Relaxed structures: Cmc21 Si2N2O(110) on R-3 SbI3(01-12)

5 cells of Si2N2O(110) on 2 of SbI3(01-12), with [1-11] along [20-2-1]; the film is strained by +0.5% and −4.9% in the plane and +1.2% along its normal. The learned potential PET-MAD placed the film on the substrate, for up to three pairs of terminations. DFT then relaxed up to 6 Å on each side of the interface, with the rest of the substrate held and the rest of the film rigid, and the same atoms of each slab alone.

The interface (48 I, 80 N, 40 O, 16 Sb and 80 Si atoms), relaxed in r2SCAN+rVV10:
264
Lattice="7.4315 8.1366 0 -7.4315 8.1366 0 0 0 53.76" pbc="T T F"
I -4.866 9.405 7.091
I 2.566 9.405 7.091
I 1.199 5.223 7.17
I 1.199 13.36 7.17
Sb 0.169 7.597 8.113
Sb 0.169 15.734 8.113
I -1.26 2.467 8.922
I -1.26 10.604 8.922
I -2.425 6.396 8.957
I 5.007 6.396 8.957
Sb -3.541 9.168 9.742
Sb 3.89 9.168 9.742
I 2.508 3.516 10.726
I -6.258 7.474 10.713
I 1.173 7.474 10.713
I 2.508 11.653 10.726
I -1.237 4.684 12.577
I -2.512 8.666 12.608
I 4.919 8.666 12.608
I -1.237 12.82 12.577
Sb -3.716 11.266 13.492
Sb 3.716 11.266 13.492
I -4.992 5.783 14.348
I 2.44 5.783 14.348
I 1.276 1.659 14.428
I 1.276 9.795 14.428
Sb 0 4.312 15.283
Sb 0 12.449 15.283
I -2.479 2.758 16.199
I -1.203 6.912 16.168
I 6.228 6.912 16.168
I -2.479 10.894 16.199
I -4.952 8.077 18.045
I 2.479 8.077 18.045
I 1.203 3.923 18.076
I 1.203 12.059 18.076
Sb 0 6.523 18.961
Sb 0 14.66 18.961
I -1.276 9.176 19.816
I 6.156 9.176 19.816
I -2.44 5.052 19.896
I -2.44 13.189 19.896
Sb -3.716 7.706 20.752
Sb 3.716 7.706 20.752
I -4.919 10.306 21.636
I 2.512 10.306 21.636
I 1.237 6.151 21.667
I 1.237 14.288 21.667
I -2.52 7.332 23.434
I -1.505 3.454 23.512
I 4.922 7.484 23.577
Sb 3.75 10.105 24.28
Sb -3.906 10.081 24.495
I 0.925 11.754 24.707
I 2.468 4.417 25.331
I -5.963 8.561 25.462
I -0.746 6.122 26.717
I -2.013 9.679 26.947
I -4.019 4.983 27.04
I 2.187 8.247 26.981
I 5.372 9.684 27.025
I -1.175 14.029 27.218
Sb -0.411 3.661 27.779
Sb 0.852 12.032 27.831
N -4.589 10.506 29.333
N 1.14 13.54 29.339
N -1.648 4.003 29.384
Si -3.097 4.873 29.449
N 4.384 7.283 29.43
Si 2.953 8.072 29.429
N -0.074 9.03 29.444
Si -1.521 9.754 29.505
Si -0.208 14.554 29.515
Si 1.515 3.206 29.647
O -3.087 6.425 29.84
O 2.882 9.668 29.81
O -1.592 11.364 29.817
O -0.024 16.131 29.769
O 1.351 4.792 29.872
N 0.286 2.427 30.537
N 1.815 7.337 30.483
N -2.649 8.975 30.515
N 3.267 12.189 30.477
N -1.179 13.865 30.693
Si 0.327 8.15 30.787
Si -4.16 9.741 30.755
Si 1.751 12.93 30.837
Si -1.196 3.212 30.873
Si 4.72 6.51 30.86
Si 0.528 0.779 31.019
Si -2.431 7.361 31.032
Si 3.483 10.551 31.026
Si 2.015 5.747 31.051
Si -0.991 12.208 31.093
N 3.615 5.273 31.34
N -0.815 6.922 31.286
N -5.28 8.534 31.302
N 5.111 10.155 31.326
N 0.637 11.746 31.359
O -1.204 4.332 32.038
O -4.174 10.785 32.038
O 1.79 14.09 31.96
O 4.722 7.539 32.147
O 0.368 9.093 32.146
N -0.293 0.58 32.512
N 1.189 5.497 32.532
Si -0.496 5.735 32.482
N -3.254 7.107 32.521
Si -4.944 7.334 32.473
Si 5.438 8.933 32.509
N 2.695 10.38 32.531
Si 0.989 10.527 32.524
Si -3.495 12.18 32.496
N -1.802 11.939 32.557
N 3.362 4.532 34.04
N -1.085 6.176 34.035
N -5.547 7.782 34.023
N 4.878 9.449 34.047
N 0.405 11.057 34.048
Si 0.44 0.567 34.079
Si 1.924 5.453 34.087
Si -2.533 7.081 34.085
Si 3.419 10.336 34.091
Si -1.048 11.957 34.096
O 0.571 2.106 34.588
O 2.057 6.988 34.588
O -2.401 8.616 34.588
O 3.544 11.87 34.588
O -0.915 13.498 34.588
N 0.909 4.677 35.234
N -3.55 6.304 35.234
N 6.854 7.932 35.234
N 2.395 9.559 35.234
N -2.064 11.187 35.234
Si -0.577 5.456 35.526
Si -5.035 7.084 35.526
Si 5.369 8.711 35.526
Si 0.91 10.338 35.526
Si -3.549 11.966 35.526
Si 1.142 3.057 35.767
Si -3.317 4.685 35.767
Si 2.628 7.939 35.767
Si -1.831 9.567 35.767
Si -0.344 14.449 35.767
N -1.692 4.298 36.076
N 4.253 7.553 36.076
N -0.206 9.18 36.076
N -4.665 10.807 36.076
N 1.28 14.062 36.076
O 3.894 4.964 36.678
O -0.564 6.591 36.678
O -5.023 8.219 36.678
O 5.381 9.846 36.678
O 0.922 11.473 36.678
Si -1.342 3.059 37.211
Si 4.603 6.314 37.211
Si 0.144 7.941 37.211
Si -4.315 9.568 37.211
Si 1.63 12.823 37.211
N 0.34 2.819 37.261
N 1.826 7.701 37.261
N -2.633 9.329 37.261
N 3.312 12.583 37.261
N -1.146 14.211 37.261
Si 1.087 2.756 38.808
N -1.93 3.47 38.766
Si -3.372 4.383 38.808
N 4.016 6.725 38.766
Si 2.573 7.638 38.808
N -0.443 8.352 38.766
Si -1.886 9.265 38.808
N -4.902 9.979 38.766
N 1.043 13.234 38.766
Si -0.4 14.148 38.808
O 1.235 4.286 39.315
O -3.224 5.913 39.315
O 2.721 9.168 39.315
O -1.738 10.795 39.315
O -0.251 15.677 39.315
N 0.086 1.975 39.961
N 1.573 6.857 39.961
N -2.886 8.485 39.961
N 3.059 11.739 39.961
N -1.4 13.366 39.961
Si -1.399 2.754 40.252
Si 4.546 6.009 40.252
Si 0.087 7.636 40.252
Si -4.372 9.264 40.252
Si 1.573 12.518 40.252
Si 0.319 0.355 40.493
Si 1.806 5.237 40.493
Si -2.653 6.864 40.493
Si 3.292 10.119 40.493
Si -1.167 11.746 40.493
N 3.43 4.851 40.803
N -1.028 6.478 40.803
N -5.487 8.105 40.803
N 4.917 9.733 40.803
N 0.458 11.36 40.803
O -1.387 3.889 41.404
O 4.558 7.144 41.404
O 0.099 8.771 41.404
O -4.36 10.399 41.404
O 1.585 13.653 41.404
Si -0.689 5.245 41.936
Si -5.148 6.872 41.936
Si 5.256 8.5 41.936
Si 0.798 10.127 41.936
Si -3.661 11.754 41.936
N 0.993 5.002 41.981
N -3.466 6.629 41.981
N 6.938 8.257 41.981
N 2.479 9.884 41.981
N -1.98 11.511 41.981
N 3.176 4.067 43.485
Si 1.73 4.99 43.53
N -1.282 5.694 43.485
Si -2.729 6.618 43.53
N -5.741 7.322 43.485
Si -7.188 8.245 43.53
N 4.663 8.949 43.485
Si 3.216 9.872 43.53
N 0.204 10.576 43.485
Si -1.243 11.5 43.53
O 0.391 1.661 43.971
O 1.877 6.543 43.971
O -2.582 8.171 43.971
O 3.364 11.425 43.971
O -1.095 13.053 43.971
N 0.725 4.22 44.696
N -3.734 5.847 44.696
N 6.67 7.475 44.696
N 2.211 9.102 44.696
N -2.248 10.729 44.696
Si -0.787 4.951 44.958
Si -5.246 6.578 44.958
Si 5.158 8.206 44.958
Si 0.699 9.833 44.958
Si -3.759 11.46 44.958
Si 0.893 2.576 45.249
Si -3.566 4.204 45.249
Si 2.379 7.458 45.249
Si -2.08 9.086 45.249
Si -0.593 13.968 45.249
N -1.922 3.792 45.459
N 4.023 7.046 45.459
N -0.436 8.674 45.459
N -4.895 10.301 45.459
N 1.05 13.556 45.459
O 3.519 4.463 46.146
O -0.939 6.09 46.146
O -5.398 7.718 46.146
O 5.006 9.345 46.146
O 0.547 10.972 46.146
Si -1.43 2.441 46.287
Si 4.515 5.696 46.287
Si 0.056 7.323 46.287
Si -4.402 8.95 46.287
Si 1.543 12.205 46.287
N 0.11 2.267 46.688
N 1.596 7.149 46.688
N -2.863 8.776 46.688
N 3.082 12.031 46.688
N -1.377 13.658 46.688

The strained slab of Cmc21 Si2N2O(110) alone (80 N, 40 O and 80 Si atoms), relaxed in r2SCAN+rVV10:
200
Lattice="7.4315 8.1366 0 -7.4315 8.1366 0 0 0 30.72" pbc="T T F"
N -1.62 4.029 6.694
N 4.325 7.284 6.694
N -0.134 8.911 6.694
N -4.593 10.539 6.694
N 1.352 13.793 6.694
Si 1.536 3.246 7.078
Si -2.923 4.873 7.078
Si 3.022 8.128 7.078
Si -1.437 9.755 7.078
Si 0.05 14.637 7.078
O 1.361 4.831 7.161
O -3.098 6.458 7.161
O 7.306 8.085 7.161
O 2.847 9.713 7.161
O -1.612 11.34 7.161
N 0.311 2.472 7.903
N 1.797 7.354 7.903
N -2.662 8.982 7.903
N 3.284 12.236 7.903
N -1.175 13.864 7.903
Si -1.207 3.244 8.11
Si 4.738 6.499 8.11
Si 0.279 8.126 8.11
Si -4.179 9.753 8.11
Si 1.766 13.008 8.11
Si 0.526 0.843 8.384
Si 2.012 5.726 8.384
Si -2.446 7.353 8.384
Si 3.499 10.607 8.384
Si -0.96 12.235 8.384
N 3.629 5.282 8.65
N -0.83 6.909 8.65
N -5.289 8.536 8.65
N 5.115 10.164 8.65
N 0.656 11.791 8.65
O -1.189 4.291 9.392
O 4.756 7.545 9.392
O 0.297 9.173 9.392
O -4.162 10.8 9.392
O 1.783 14.055 9.392
Si -0.501 5.691 9.822
Si -4.96 7.319 9.822
Si 5.444 8.946 9.822
Si 0.986 10.573 9.822
Si -3.473 12.201 9.822
N -0.291 0.589 9.862
N 1.195 5.471 9.862
N -3.264 7.098 9.862
N 2.682 10.353 9.862
N -1.777 11.98 9.862
Si 0.443 0.567 11.418
N 3.378 4.544 11.369
Si 1.929 5.449 11.418
N -1.081 6.171 11.369
Si -2.53 7.076 11.418
N -5.54 7.799 11.369
N 4.864 9.426 11.369
Si 3.415 10.331 11.418
N 0.405 11.053 11.369
Si -1.044 11.958 11.418
O 0.573 2.104 11.917
O 2.059 6.986 11.917
O -2.4 8.613 11.917
O 3.545 11.868 11.917
O -0.914 13.495 11.917
N 0.911 4.675 12.563
N -3.548 6.302 12.563
N 6.856 7.929 12.563
N 2.397 9.557 12.563
N -2.062 11.184 12.563
Si -0.575 5.454 12.854
Si -5.034 7.082 12.854
Si 5.37 8.709 12.854
Si 0.911 10.336 12.854
Si -3.548 11.963 12.854
Si 1.144 3.055 13.096
Si -3.315 4.682 13.096
Si 2.63 7.937 13.096
Si -1.829 9.564 13.096
Si -0.343 14.446 13.096
N -1.691 4.296 13.405
N 4.255 7.551 13.405
N -0.204 9.178 13.405
N -4.663 10.805 13.405
N 1.282 14.06 13.405
O 3.896 4.962 14.007
O -0.563 6.589 14.007
O -5.022 8.216 14.007
O 5.382 9.844 14.007
O 0.923 11.471 14.007
Si -1.341 3.057 14.54
Si 4.604 6.311 14.54
Si 0.146 7.938 14.54
Si -4.313 9.566 14.54
Si 1.632 12.82 14.54
N 0.341 2.817 14.59
N 1.828 7.699 14.59
N -2.631 9.326 14.59
N 3.314 12.581 14.59
N -1.145 14.208 14.59
Si 1.088 2.754 16.137
N -1.928 3.468 16.095
Si -3.371 4.381 16.137
N 4.017 6.722 16.095
Si 2.574 7.636 16.137
N -0.442 8.35 16.095
Si -1.885 9.263 16.137
N -4.901 9.977 16.095
N 1.045 13.232 16.095
Si -0.398 14.145 16.137
O 1.236 4.284 16.643
O -3.222 5.911 16.643
O 2.723 9.166 16.643
O -1.736 10.793 16.643
O -0.25 15.675 16.643
N 0.088 1.973 17.289
N 1.574 6.855 17.289
N -2.885 8.482 17.289
N 3.06 11.737 17.289
N -1.399 13.364 17.289
Si -1.398 2.752 17.581
Si 4.547 6.007 17.581
Si 0.088 7.634 17.581
Si -4.37 9.261 17.581
Si 1.575 12.516 17.581
Si 0.321 0.353 17.822
Si 1.807 5.235 17.822
Si -2.652 6.862 17.822
Si 3.293 10.117 17.822
Si -1.166 11.744 17.822
N 3.432 4.848 18.132
N -1.027 6.476 18.132
N -5.486 8.103 18.132
N 4.918 9.73 18.132
N 0.459 11.358 18.132
O -1.386 3.887 18.733
O 4.56 7.142 18.733
O 0.101 8.769 18.733
O -4.358 10.396 18.733
O 1.587 13.651 18.733
N 0.994 4.999 19.31
Si -0.687 5.243 19.265
N -3.465 6.627 19.31
Si -5.146 6.87 19.265
N 6.939 8.254 19.31
Si 5.258 8.497 19.265
N 2.48 9.881 19.31
Si 0.799 10.125 19.265
N -1.979 11.509 19.31
Si -3.66 11.752 19.265
N 3.178 4.065 20.814
N -1.281 5.692 20.814
N -5.74 7.319 20.814
N 4.664 8.947 20.814
N 0.205 10.574 20.814
Si 1.731 4.988 20.859
Si -2.728 6.615 20.859
Si -7.186 8.243 20.859
Si 3.218 9.87 20.859
Si -1.241 11.497 20.859
O 0.393 1.659 21.3
O 1.879 6.541 21.3
O -2.58 8.168 21.3
O 3.365 11.423 21.3
O -1.094 13.05 21.3
N 0.726 4.218 22.025
N -3.732 5.845 22.025
N 6.672 7.473 22.025
N 2.213 9.1 22.025
N -2.246 10.727 22.025
Si -0.785 4.949 22.287
Si -5.244 6.576 22.287
Si 5.16 8.203 22.287
Si 0.701 9.83 22.287
Si -3.758 11.458 22.287
Si 0.895 2.574 22.578
Si -3.564 4.201 22.578
Si 2.381 7.456 22.578
Si -2.078 9.083 22.578
Si -0.592 13.965 22.578
N -1.921 3.789 22.787
N 4.025 7.044 22.787
N -0.434 8.671 22.787
N -4.893 10.299 22.787
N 1.052 13.553 22.787
O 3.521 4.461 23.475
O -0.938 6.088 23.475
O -5.397 7.715 23.475
O 5.007 9.342 23.475
O 0.548 10.97 23.475
Si -1.428 2.439 23.616
Si 4.517 5.694 23.616
Si 0.058 7.321 23.616
Si -4.401 8.948 23.616
Si 1.544 12.203 23.616
N 0.111 2.265 24.017
N 1.597 7.147 24.017
N -2.861 8.774 24.017
N 3.084 12.029 24.017
N -1.375 13.656 24.017
